Relaxed point defects in InGa7Sb8 (F-43m)

Each is one defect in a periodic cell, named by the atoms that it adds and removes. Nearby atoms may have rearranged, and its site needn't be the most stable one. Unless it was free, the lattice is the bulk crystal's, which may come from another functional.

One interstitial S atom (Ga28In4SSb32), loosely relaxed in r2SCAN+rVV10:
65
Lattice="0 12.3171 0 -12.3171 0 0 0 0 12.3171" pbc="T T T"
Ga -3.105 3.062 0.008
Ga -9.292 2.989 0.134
Ga -3.029 9.283 0.109
Sb -10.825 4.629 1.545
Sb -7.755 7.741 1.54
Sb -4.674 10.799 1.533
Sb -7.719 1.461 1.568
Sb -1.602 1.596 1.597
Sb -4.563 4.55 1.628
Sb -1.535 7.688 1.565
Sb -10.744 10.718 1.564
Ga -9.249 6.171 3.028
Ga -6.183 9.212 3.046
Ga -3.135 0.025 3.056
Ga -6.19 3.046 3.058
Ga -0.033 3.104 3.094
Ga -3.052 6.134 3.106
Ga -0.038 9.255 3.052
Ga -9.27 12.291 3.078
Sb -10.754 7.775 4.49
Sb -7.724 10.757 4.531
Sb -10.817 1.538 4.597
Sb -4.573 1.626 4.582
Sb -7.759 4.584 4.569
Sb -1.57 4.587 4.636
Sb -4.614 7.705 4.585
Sb -1.606 10.795 4.577
Ga -9.579 9.606 5.908
Ga -6.134 6.083 6.014
Ga -0.235 0.176 6.088
Ga -3.092 9.238 6.147
In -6.155 0.01 6.162
Ga -9.269 3.055 6.15
Ga -3.133 3.145 6.196
In -12.249 6.209 6.188
Sb -11.043 11.029 7.637
Sb -7.766 1.589 7.741
Sb -1.653 1.621 7.743
Sb -4.665 4.651 7.74
Sb -1.593 7.765 7.742
Sb -4.584 10.7 7.749
Sb -10.701 4.557 7.773
S -9.114 8.765 7.912
Sb -7.28 7.199 8.097
Ga -12.303 9.259 9.207
Ga -9.287 12.308 9.182
Ga -6.171 3.041 9.263
Ga -0.007 3.087 9.251
Ga -3.048 6.164 9.252
Ga -6.001 9.161 9.348
Ga -3.106 12.285 9.261
Ga -9.196 5.92 9.45
Sb -10.71 1.601 10.726
Sb -10.772 7.661 10.744
Sb -7.736 10.712 10.683
Sb -1.592 10.711 10.739
Sb -4.64 1.505 10.794
Sb -1.552 4.602 10.794
Sb -4.419 7.751 10.849
Sb -7.723 4.378 10.921
In -0.008 0.024 12.295
In -6.115 6.142 12.309
Ga -0.011 6.177 12.296
Ga -9.264 9.222 12.281
Ga -6.24 12.266 12.259
